Relaxed structures from a DFT study of C2H2 adsorbed on α-cristobalite SiO2(101) with 2.4 OSiMe3 and 2.4 OH per nm²

They can include metastable forms and reference structures, such as a clean host or a free molecule. Learned potentials proposed many of the starting structures, and made any amorphous part.

A slab (C14H50O64Si36), relaxed in r2SCAN+rVV10 with the first 40 atoms held:
164
Lattice="12.8567 0 0 -2.0524 12.6918 0 0 0 33" pbc="T T F"
H 7.08 2.814 5
H 3.353 5.987 5
H -0.375 9.16 5
H 8.755 12.333 5
H 1.73 0.184 5.474
H 10.859 3.357 5.474
H 7.132 6.53 5.474
H 3.405 9.703 5.474
O 5.86 1.102 6.332
O 2.133 4.275 6.332
O 11.262 7.448 6.332
O 7.535 10.621 6.332
Si 6.589 2.542 6.355
Si 2.862 5.715 6.355
Si -0.866 8.888 6.355
Si 8.264 12.061 6.355
Si 2.254 0.294 6.843
O 9.267 0.518 6.773
Si 11.383 3.467 6.843
O 5.539 3.691 6.773
Si 7.656 6.64 6.843
O 1.812 6.864 6.773
Si 3.929 9.813 6.843
O 10.941 10.037 6.773
O 0 2.816 6.898
O 9.129 5.989 6.898
O 5.402 9.162 6.898
O 1.675 12.335 6.898
Si 5.232 0.017 7.345
O 2.383 1.84 7.29
Si 1.505 3.19 7.345
O 11.512 5.013 7.29
Si 10.634 6.363 7.345
O 7.785 8.186 7.29
Si 6.907 9.536 7.345
O 4.058 11.358 7.29
O 7.806 2.577 7.414
O 4.078 5.75 7.414
O 0.351 8.923 7.414
O 9.48 12.096 7.414
Si 9.103 1.723 7.833
Si 5.377 4.892 7.846
Si 1.648 8.067 7.838
O 10.411 2.671 7.866
O 6.682 5.846 7.865
O 2.956 9.015 7.866
Si 10.78 11.235 7.855
O -0.775 12.193 7.866
O 5.258 0.628 8.84
O 1.533 3.806 8.847
O 10.675 7.004 8.828
O 6.932 10.159 8.842
O 8.876 1.128 9.309
O 5.186 4.296 9.332
O 1.428 7.461 9.313
O 10.609 10.636 9.348
O 9.621 5.071 10.222
O 5.859 8.237 10.244
Si 4.834 0.202 10.341
O 0.51 1.896 10.306
Si 10.255 6.557 10.32
Si 6.498 9.719 10.335
O 2.121 11.419 10.285
Si 1.142 3.384 10.358
O 11.105 0.594 10.623
Si 9.604 1.168 10.743
O 7.387 3.77 10.722
O 3.639 6.897 10.653
Si 5.877 4.333 10.792
Si 2.151 7.51 10.753
O -0.105 10.1 10.848
Si -1.615 10.668 10.839
O 3.744 1.243 10.911
O 9.145 7.568 10.909
O 5.395 10.732 10.944
O 0.031 4.387 10.971
O 6.134 0.263 11.295
Si 12.554 0.89 11.273
O 9.694 2.674 11.332
O 2.428 3.453 11.329
Si 8.882 4.07 11.258
O 11.543 6.605 11.287
Si 5.103 7.224 11.256
O 2.253 9.021 11.314
O 7.765 9.758 11.329
Si 1.411 10.406 11.334
O 5.941 5.848 11.372
O -1.562 12.185 11.41
O 8.75 0.236 11.732
O 5.016 3.407 11.785
O 1.286 6.606 11.764
O 10.334 9.759 11.815
Si 5.323 12.08 11.841
Si 3.653 2.54 11.87
Si -0.074 5.739 11.858
Si 8.99 8.861 11.877
O 12.434 1.477 12.788
O 8.915 4.677 12.761
O 5.033 7.834 12.759
O 1.512 10.982 12.839
H 12.068 2.358 12.914
H 8.435 5.493 12.931
H 4.637 8.704 12.875
H 0.782 11.45 13.263
O 3.412 2.086 13.39
O -0.296 5.383 13.411
O 8.703 8.359 13.368
O 5.141 11.724 13.397
H -0.104 8.481 13.459
H 7.694 2.148 13.55
H 11.066 8.098 13.803
H 6 1.811 13.909
H 3.8 5.119 13.991
C -0.785 8.082 14.217
H -1.733 12.673 14.155
H 9.881 0.351 14.303
C 7.014 1.744 14.305
H 6.82 6.088 14.343
H 6.369 9.912 14.309
H 0.922 3.647 14.433
H 5.229 4.224 14.509
H 2.172 6.937 14.592
Si -0.233 6.39 14.744
C -1.044 12.081 14.719
Si 5.431 12.684 14.734
C 4.189 4.447 14.76
Si 3.24 2.845 14.862
Si 8.046 8.158 14.877
H 8.398 5.663 15.048
C 7.57 6.371 15.089
H 5.625 8.543 15.126
H -0.769 8.778 15.058
C 6.509 9.182 15.105
H 0.951 2.059 15.211
H 7.086 2.4 15.178
C 1.422 3.043 15.191
C 7.248 12.675 15.155
C 1.506 6.578 15.38
C -0.25 11.445 15.357
H 7.632 11.692 15.425
H 4.183 4.991 15.707
H 10.499 5.522 15.658
H 1.926 5.662 15.79
H 3.331 11.944 15.758
H 9.685 9.683 15.936
H 0.46 10.875 15.907
H 9.49 0.658 15.994
C 11.527 5.59 16.016
H 7.09 6.252 16.065
C 9.307 8.678 16.143
H 6.559 9.723 16.051
C 4.373 11.961 16.083
H 3.484 0.79 16.204
H 5.018 1.671 16.157
C 3.938 1.782 16.216
H 1.254 3.507 16.166
H 11.873 4.574 16.22
H 1.506 7.329 16.176
H 10.16 8.003 16.187
H 4.673 10.935 16.297
H 11.525 6.14 16.959
H 4.43 12.536 17.01
H 8.841 8.693 17.132
H 3.701 2.24 17.181

A slab (C14H50O64Si36), relaxed in r2SCAN+rVV10 with the first 40 atoms held:
164
Lattice="12.8567 0 0 -2.0524 12.6918 0 0 0 33" pbc="T T F"
H 7.08 2.814 5
H 3.353 5.987 5
H -0.375 9.16 5
H 8.755 12.333 5
H 1.73 0.184 5.474
H 10.859 3.357 5.474
H 7.132 6.53 5.474
H 3.405 9.703 5.474
O 5.86 1.102 6.332
O 2.133 4.275 6.332
O 11.262 7.448 6.332
O 7.535 10.621 6.332
Si 6.589 2.542 6.355
Si 2.862 5.715 6.355
Si -0.866 8.888 6.355
Si 8.264 12.061 6.355
Si 2.254 0.294 6.843
O 9.267 0.518 6.773
Si 11.383 3.467 6.843
O 5.539 3.691 6.773
Si 7.656 6.64 6.843
O 1.812 6.864 6.773
Si 3.929 9.813 6.843
O 10.941 10.037 6.773
O 0 2.816 6.898
O 9.129 5.989 6.898
O 5.402 9.162 6.898
O 1.675 12.335 6.898
Si 5.232 0.017 7.345
O 2.383 1.84 7.29
Si 1.505 3.19 7.345
O 11.512 5.013 7.29
Si 10.634 6.363 7.345
O 7.785 8.186 7.29
Si 6.907 9.536 7.345
O 4.058 11.358 7.29
O 7.806 2.577 7.414
O 4.078 5.75 7.414
O 0.351 8.923 7.414
O 9.48 12.096 7.414
Si 9.103 1.723 7.832
Si 5.377 4.892 7.846
Si 1.648 8.067 7.838
O 10.411 2.671 7.866
O 6.681 5.846 7.865
O 2.956 9.015 7.866
Si 10.78 11.234 7.855
O -0.775 12.193 7.866
O 5.258 0.626 8.841
O 1.534 3.804 8.847
O 10.674 7.004 8.828
O 6.932 10.159 8.843
O 8.875 1.127 9.308
O 5.187 4.296 9.332
O 1.429 7.462 9.314
O 10.608 10.636 9.347
O 9.614 5.073 10.218
O 5.85 8.24 10.243
Si 4.83 0.203 10.341
O 0.503 1.897 10.305
Si 10.25 6.557 10.319
Si 6.493 9.72 10.335
O 2.114 11.422 10.287
Si 1.138 3.384 10.357
O 11.101 0.589 10.626
Si 9.602 1.168 10.742
O 7.383 3.767 10.729
O 3.635 6.895 10.663
Si 5.875 4.334 10.794
Si 2.146 7.51 10.757
O -0.109 10.096 10.85
Si -1.619 10.667 10.84
O 3.741 1.249 10.906
O 9.139 7.57 10.906
O 5.392 10.737 10.94
O 0.027 4.392 10.963
O 6.127 0.264 11.299
Si 12.551 0.889 11.272
O 9.696 2.675 11.327
O 2.419 3.453 11.333
Si 8.881 4.069 11.257
O 11.535 6.604 11.29
Si 5.101 7.224 11.258
O 2.251 9.023 11.314
O 7.758 9.757 11.332
Si 1.406 10.406 11.336
O 5.942 5.85 11.369
O -1.563 12.185 11.409
O 8.743 0.242 11.732
O 5.009 3.413 11.787
O 1.277 6.61 11.766
O 10.328 9.76 11.815
Si 5.319 12.083 11.841
Si 3.648 2.541 11.87
Si -0.08 5.739 11.856
Si 8.985 8.86 11.877
O 12.431 1.476 12.787
O 8.921 4.677 12.76
O 5.038 7.835 12.761
O 1.504 10.98 12.841
H 12.061 2.356 12.914
H 8.437 5.491 12.931
H 4.638 8.702 12.88
H 0.773 11.453 13.259
O 3.409 2.081 13.389
O -0.3 5.372 13.407
O 8.701 8.358 13.369
O 5.139 11.725 13.397
H -0.108 8.474 13.491
H 7.685 2.153 13.554
H 11.057 8.085 13.807
H 5.993 1.804 13.917
H 3.786 5.11 14.012
C -0.799 8.064 14.234
H -1.763 12.651 14.156
H 9.879 0.391 14.295
C 7.009 1.743 14.31
H 6.797 6.09 14.304
H 6.365 9.907 14.296
H 0.912 3.628 14.436
H 5.217 4.219 14.532
H 2.153 6.918 14.625
Si -0.252 6.367 14.749
C -1.073 12.062 14.722
Si 5.437 12.684 14.733
C 4.174 4.434 14.779
Si 3.23 2.829 14.865
Si 8.034 8.147 14.872
H 8.359 5.647 15.036
C 7.537 6.363 15.064
H 5.619 8.559 15.148
H -0.795 8.749 15.083
C 6.509 9.189 15.103
C 7.258 12.681 15.138
H 0.943 2.035 15.203
H 7.078 2.397 15.184
C 1.411 3.021 15.191
C 1.481 6.551 15.404
C -0.276 11.429 15.359
H 7.654 11.694 15.372
H 10.474 5.478 15.627
H 4.161 4.971 15.73
H 1.898 5.632 15.809
H 3.348 11.935 15.775
H 0.438 10.861 15.908
H 9.5 0.638 15.999
C 11.497 5.552 16.001
H 7.039 6.245 16.032
H 9.68 9.643 15.96
H 6.579 9.746 16.039
C 4.393 11.959 16.091
H 3.478 0.763 16.189
H 5.009 1.65 16.154
C 3.928 1.757 16.212
H 1.238 3.477 16.169
H 11.846 4.537 16.202
H 1.472 7.295 16.206
H 10.139 7.956 16.192
C 9.292 8.639 16.152
H 4.699 10.935 16.307
H 11.476 6.094 16.949
H 4.454 12.537 17.016
H 8.819 8.646 17.137
H 3.687 2.204 17.18

A slab (C14H50O64Si36), relaxed in r2SCAN+rVV10 with the first 40 atoms held:
164
Lattice="12.8567 0 0 -2.0524 12.6918 0 0 0 33" pbc="T T F"
H 7.08 2.814 5
H 3.353 5.987 5
H -0.375 9.16 5
H 8.755 12.333 5
H 1.73 0.184 5.474
H 10.859 3.357 5.474
H 7.132 6.53 5.474
H 3.405 9.703 5.474
O 5.86 1.102 6.332
O 2.133 4.275 6.332
O 11.262 7.448 6.332
O 7.535 10.621 6.332
Si 6.589 2.542 6.355
Si 2.862 5.715 6.355
Si -0.866 8.888 6.355
Si 8.264 12.061 6.355
Si 2.254 0.294 6.843
O 9.267 0.518 6.773
Si 11.383 3.467 6.843
O 5.539 3.691 6.773
Si 7.656 6.64 6.843
O 1.812 6.864 6.773
Si 3.929 9.813 6.843
O 10.941 10.037 6.773
O 0 2.816 6.898
O 9.129 5.989 6.898
O 5.402 9.162 6.898
O 1.675 12.335 6.898
Si 5.232 0.017 7.345
O 2.383 1.84 7.29
Si 1.505 3.19 7.345
O 11.512 5.013 7.29
Si 10.634 6.363 7.345
O 7.785 8.186 7.29
Si 6.907 9.536 7.345
O 4.058 11.358 7.29
O 7.806 2.577 7.414
O 4.078 5.75 7.414
O 0.351 8.923 7.414
O 9.48 12.096 7.414
Si 9.103 1.723 7.833
Si 5.377 4.892 7.845
Si 1.648 8.067 7.837
O 10.411 2.671 7.866
O 6.682 5.846 7.865
O 2.956 9.015 7.866
Si 10.78 11.234 7.855
O -0.775 12.193 7.866
O 5.258 0.627 8.841
O 1.532 3.805 8.848
O 10.677 7.004 8.828
O 6.933 10.159 8.842
O 8.878 1.128 9.309
O 5.187 4.295 9.331
O 1.428 7.46 9.312
O 10.611 10.635 9.348
O 9.636 5.063 10.22
O 5.871 8.229 10.242
Si 4.843 0.195 10.342
O 0.522 1.889 10.305
Si 10.265 6.551 10.32
Si 6.505 9.712 10.335
O 2.133 11.412 10.286
Si 1.151 3.378 10.359
O 11.111 0.596 10.619
O 3.647 6.895 10.641
Si 9.608 1.163 10.743
O 7.395 3.772 10.712
Si 2.157 7.504 10.749
Si 5.884 4.329 10.789
O -0.098 10.099 10.843
Si -1.61 10.664 10.838
O 3.751 1.231 10.92
O 9.153 7.557 10.915
O 5.401 10.72 10.949
O 0.039 4.374 10.985
O 6.146 0.257 11.291
Si 12.561 0.887 11.271
O 9.693 2.668 11.338
O 2.441 3.447 11.324
Si 8.888 4.067 11.255
O 11.557 6.599 11.282
Si 5.108 7.219 11.252
O 2.256 9.014 11.315
O 7.776 9.752 11.324
Si 1.417 10.4 11.333
O 5.943 5.842 11.374
O -1.56 12.18 11.413
O 8.76 0.224 11.729
O 5.029 3.396 11.78
O 1.3 6.593 11.758
O 10.343 9.751 11.813
Si 5.332 12.071 11.842
Si 3.664 2.534 11.87
Si -0.064 5.734 11.86
Si 8.998 8.854 11.877
O 12.441 1.479 12.785
O 8.916 4.679 12.757
O 5.03 7.831 12.753
O 1.516 10.972 12.84
H 12.074 2.36 12.907
H 8.457 5.51 12.915
H 4.636 8.702 12.865
H 0.793 11.454 13.258
O 3.425 2.091 13.394
O -0.286 5.394 13.417
O 8.708 8.357 13.369
H -0.093 8.495 13.424
O 5.147 11.718 13.398
H 7.728 2.137 13.549
H 11.084 8.11 13.796
H 6.029 1.814 13.905
H 3.829 5.131 13.964
H 0.345 0.007 14.154
C -0.761 8.103 14.197
H 9.898 0.302 14.3
C 7.043 1.74 14.303
H 6.366 9.897 14.329
H 0.949 3.664 14.441
H 6.864 6.068 14.39
H 5.26 4.237 14.477
H 2.206 6.954 14.534
C 4.223 4.464 14.735
Si -0.199 6.419 14.736
C -1.021 12.111 14.727
Si 5.443 12.676 14.735
Si 3.27 2.866 14.86
Si 8.067 8.161 14.885
H -0.736 8.81 15.027
H 8.463 5.672 15.059
C 7.626 6.368 15.117
H 5.637 8.5 15.111
C 6.509 9.154 15.113
H 0.985 2.088 15.244
H 7.118 2.397 15.174
C 1.456 3.072 15.203
C 7.261 12.648 15.156
C 1.551 6.614 15.339
C -0.232 11.478 15.373
H 7.629 11.663 15.442
H 4.226 5.016 15.678
H 10.548 5.573 15.707
H 1.975 5.704 15.759
H 3.336 11.955 15.755
H 9.686 9.728 15.914
H 0.474 10.911 15.931
H 9.512 0.641 15.986
C 11.585 5.64 16.04
H 5.055 1.694 16.148
H 7.17 6.246 16.105
H 1.568 7.38 16.12
C 9.328 8.719 16.135
H 6.54 9.678 16.07
C 4.378 11.963 16.081
H 3.515 0.825 16.225
C 3.976 1.814 16.218
H 1.299 3.552 16.172
H 10.194 8.06 16.18
H 11.929 4.626 16.25
H 4.669 10.934 16.295
H 11.606 6.203 16.976
H 4.438 12.536 17.009
H 8.87 8.737 17.128
H 3.754 2.287 17.18

A slab (C14H50O64Si36), relaxed in r2SCAN+rVV10 with the first 40 atoms held:
164
Lattice="12.8567 0 0 -2.0524 12.6918 0 0 0 33" pbc="T T F"
H 7.08 2.814 5
H 3.353 5.987 5
H -0.375 9.16 5
H 8.755 12.333 5
H 1.73 0.184 5.474
H 10.859 3.357 5.474
H 7.132 6.53 5.474
H 3.405 9.703 5.474
O 5.86 1.102 6.332
O 2.133 4.275 6.332
O 11.262 7.448 6.332
O 7.535 10.621 6.332
Si 6.589 2.542 6.355
Si 2.862 5.715 6.355
Si -0.866 8.888 6.355
Si 8.264 12.061 6.355
Si 2.254 0.294 6.843
O 9.267 0.518 6.773
Si 11.383 3.467 6.843
O 5.539 3.691 6.773
Si 7.656 6.64 6.843
O 1.812 6.864 6.773
Si 3.929 9.813 6.843
O 10.941 10.037 6.773
O 0 2.816 6.898
O 9.129 5.989 6.898
O 5.402 9.162 6.898
O 1.675 12.335 6.898
Si 5.232 0.017 7.345
O 2.383 1.84 7.29
Si 1.505 3.19 7.345
O 11.512 5.013 7.29
Si 10.634 6.363 7.345
O 7.785 8.186 7.29
Si 6.907 9.536 7.345
O 4.058 11.358 7.29
O 7.806 2.577 7.414
O 4.078 5.75 7.414
O 0.351 8.923 7.414
O 9.48 12.096 7.414
Si 9.103 1.723 7.833
Si 5.377 4.892 7.846
Si 1.648 8.067 7.838
O 10.411 2.671 7.866
O 6.681 5.846 7.865
O 2.956 9.015 7.866
Si 10.78 11.234 7.855
O -0.775 12.193 7.866
O 5.258 0.627 8.841
O 1.534 3.805 8.847
O 10.676 7.004 8.828
O 6.931 10.159 8.843
O 8.875 1.128 9.308
O 5.187 4.296 9.333
O 1.428 7.461 9.313
O 10.608 10.636 9.348
O 9.613 5.074 10.219
O 5.85 8.242 10.245
Si 4.831 0.205 10.341
O 0.505 1.899 10.306
Si 10.251 6.559 10.319
Si 6.494 9.722 10.336
O 2.116 11.424 10.289
Si 1.139 3.386 10.357
O 11.102 0.592 10.625
Si 9.602 1.17 10.743
O 7.383 3.769 10.73
O 3.635 6.896 10.66
Si 5.875 4.336 10.795
Si 2.147 7.511 10.755
Si -1.618 10.669 10.84
O 3.742 1.252 10.906
O 9.141 7.574 10.903
O -0.108 10.099 10.852
O 5.393 10.739 10.942
O 0.027 4.393 10.963
O 6.129 0.267 11.298
Si 12.551 0.891 11.273
O 9.696 2.678 11.328
O 2.421 3.456 11.332
Si 8.881 4.072 11.259
O 11.535 6.606 11.29
Si 5.1 7.226 11.258
O 2.251 9.024 11.312
O 7.759 9.759 11.332
Si 1.408 10.407 11.337
O 5.941 5.852 11.371
O -1.563 12.187 11.409
O 8.745 0.244 11.734
O 5.009 3.415 11.789
O 1.278 6.611 11.766
O 10.329 9.762 11.816
Si 5.32 12.085 11.843
Si 3.648 2.544 11.87
Si -0.08 5.74 11.856
Si 8.986 8.861 11.876
O 12.432 1.478 12.788
O 8.921 4.679 12.761
O 5.032 7.835 12.762
O 1.508 10.98 12.843
H 12.067 2.359 12.915
H 8.437 5.493 12.934
H 4.633 8.703 12.88
H 0.774 11.444 13.265
O 3.407 2.082 13.388
O -0.3 5.372 13.406
O 8.701 8.354 13.366
O 5.139 11.729 13.399
H -0.104 8.471 13.489
H 7.681 2.159 13.556
H 11.06 8.087 13.807
H 5.991 1.805 13.922
H 3.791 5.107 14.024
C -0.796 8.064 14.233
H -1.752 12.657 14.151
H 9.883 0.38 14.283
C 7.008 1.747 14.313
H 6.787 6.094 14.297
H 6.374 9.916 14.293
H 0.912 3.629 14.437
H 5.218 4.212 14.545
H 2.154 6.91 14.624
Si -0.252 6.366 14.75
C -1.066 12.063 14.716
Si 5.44 12.689 14.735
C 4.175 4.428 14.789
Si 3.228 2.825 14.867
Si 8.032 8.145 14.868
H 8.343 5.644 15.038
C 7.525 6.364 15.06
H 5.619 8.57 15.14
H -0.79 8.75 15.082
C 6.513 9.195 15.098
C 7.263 12.688 15.134
H 0.938 2.035 15.201
H 7.077 2.4 15.188
C 1.409 3.019 15.192
C 1.48 6.548 15.405
C -0.274 11.424 15.353
H 7.657 11.704 15.387
H 10.471 5.484 15.627
H 4.16 4.963 15.742
H 1.896 5.629 15.812
H 3.357 11.934 15.784
H 0.435 10.852 15.902
H 9.508 0.661 15.982
C 11.495 5.55 15.999
H 7.021 6.251 16.025
H 9.679 9.637 15.961
H 6.583 9.75 16.036
C 9.291 8.632 16.15
C 4.402 11.963 16.097
H 3.476 0.748 16.172
H 5.002 1.643 16.16
C 3.92 1.744 16.209
H 1.236 3.475 16.17
H 11.84 4.532 16.192
H 1.475 7.295 16.205
H 10.138 7.949 16.188
H 4.713 10.942 16.317
H 11.48 6.085 16.951
H 4.463 12.546 17.018
H 8.818 8.635 17.136
H 3.668 2.18 17.18

A slab (C14H50O64Si36), relaxed in r2SCAN+rVV10 with the first 40 atoms held:
164
Lattice="12.8567 0 0 -2.0524 12.6918 0 0 0 33" pbc="T T F"
H 7.08 2.814 5
H 3.353 5.987 5
H -0.375 9.16 5
H 8.755 12.333 5
H 1.73 0.184 5.474
H 10.859 3.357 5.474
H 7.132 6.53 5.474
H 3.405 9.703 5.474
O 5.86 1.102 6.332
O 2.133 4.275 6.332
O 11.262 7.448 6.332
O 7.535 10.621 6.332
Si 6.589 2.542 6.355
Si 2.862 5.715 6.355
Si -0.866 8.888 6.355
Si 8.264 12.061 6.355
Si 2.254 0.294 6.843
O 9.267 0.518 6.773
Si 11.383 3.467 6.843
O 5.539 3.691 6.773
Si 7.656 6.64 6.843
O 1.812 6.864 6.773
Si 3.929 9.813 6.843
O 10.941 10.037 6.773
O 0 2.816 6.898
O 9.129 5.989 6.898
O 5.402 9.162 6.898
O 1.675 12.335 6.898
Si 5.232 0.017 7.345
O 2.383 1.84 7.29
Si 1.505 3.19 7.345
O 11.512 5.013 7.29
Si 10.634 6.363 7.345
O 7.785 8.186 7.29
Si 6.907 9.536 7.345
O 4.058 11.358 7.29
O 7.806 2.577 7.414
O 4.078 5.75 7.414
O 0.351 8.923 7.414
O 9.48 12.096 7.414
Si 9.104 1.722 7.831
Si 5.377 4.891 7.847
Si 1.648 8.069 7.839
O 10.41 2.671 7.867
O 6.681 5.845 7.866
O 2.958 9.015 7.866
Si 10.778 11.234 7.857
O -0.773 12.188 7.865
O 5.287 0.618 8.844
O 1.531 3.813 8.844
O 10.663 7.008 8.828
O 6.946 10.143 8.848
O 8.874 1.113 9.3
O 5.183 4.288 9.332
O 1.421 7.489 9.323
O 10.584 10.65 9.352
O 0.445 1.893 10.228
O 9.544 5.102 10.199
O 2.077 11.413 10.245
Si 4.812 0.186 10.324
Si 1.094 3.372 10.338
Si 10.215 6.571 10.315
O 5.835 8.245 10.264
Si 6.486 9.723 10.338
O 11.067 0.557 10.675
Si 9.579 1.173 10.745
O 3.607 6.932 10.69
O 7.35 3.753 10.778
Si 5.843 4.327 10.807
Si 2.112 7.528 10.778
O -0.142 10.099 10.833
Si -1.644 10.691 10.846
O 3.71 1.239 10.85
O -0.011 4.385 10.948
O 9.125 7.604 10.906
O 5.382 10.765 10.892
Si 12.533 0.908 11.261
O 9.703 2.695 11.28
O 2.36 3.412 11.339
Si 8.864 4.074 11.252
O 11.495 6.592 11.293
Si 5.081 7.232 11.277
Si 1.366 10.427 11.321
O 6.054 0.225 11.354
O 5.903 5.845 11.374
O 2.184 9.031 11.38
O 7.725 9.765 11.369
O -1.563 12.212 11.407
O 8.673 0.297 11.736
Si 3.606 2.512 11.841
O 4.951 3.409 11.787
O 1.241 6.597 11.755
O 10.298 9.797 11.833
Si 5.293 12.075 11.842
Si -0.117 5.727 11.85
Si 8.968 8.876 11.901
O 12.473 1.582 12.736
H 12.024 2.427 12.838
O 8.962 4.662 12.757
O 5.037 7.819 12.788
O 1.427 11.064 12.813
H 4.642 8.683 12.941
H 1.118 11.967 12.94
H 8.466 5.455 12.974
O 3.377 1.964 13.334
O -0.33 5.367 13.402
O 8.707 8.367 13.398
O 5.174 11.642 13.385
H 8.062 11.636 13.433
H -0.073 8.473 13.491
H 7.808 2.054 13.786
H 11.102 8.127 13.9
H 6.1 1.679 14.042
H 6.796 5.972 14.151
H 3.929 4.881 14.278
C -0.731 8.079 14.271
H 6.253 9.718 14.321
H 10.322 12.542 14.293
H 0.937 3.582 14.416
C 7.099 1.589 14.475
H 2.219 6.784 14.484
C 8.285 11.933 14.458
H 10.119 10.833 14.601
Si -0.2 6.359 14.744
H 5.267 3.863 14.806
Si 5.492 12.494 14.784
Si 3.169 2.582 14.869
Si 7.998 8.033 14.865
C 9.72 11.821 14.852
C 4.222 4.114 14.999
H 8.313 5.522 14.979
C 7.493 6.24 14.952
H 0.807 1.95 15.066
C 1.36 2.889 15.144
H -0.651 8.756 15.126
C 6.473 9.054 15.154
C 7.286 12.356 15.241
C 1.571 6.471 15.307
H 5.606 8.41 15.313
H 7.121 2.168 15.403
H 1.955 5.532 15.703
H 10.55 5.496 15.71
H 3.385 11.678 15.754
H 3.269 0.323 15.872
H 6.935 6.118 15.886
H 9.86 12.004 15.919
H 4.164 4.56 15.996
C 11.589 5.558 16.039
H 6.617 9.678 16.036
H 4.806 1.167 16.088
C 3.725 1.294 16.085
H 1.193 3.296 16.144
H 1.653 7.226 16.094
H 10.143 7.834 16.136
C 4.417 11.74 16.103
H 11.936 4.539 16.224
C 9.214 8.392 16.228
H 9.453 9.455 16.28
H 4.744 10.731 16.348
H 7.554 12.644 16.262
H 11.615 6.1 16.987
H 4.427 12.332 17.021
H 3.421 1.583 17.095
H 8.75 8.112 17.179
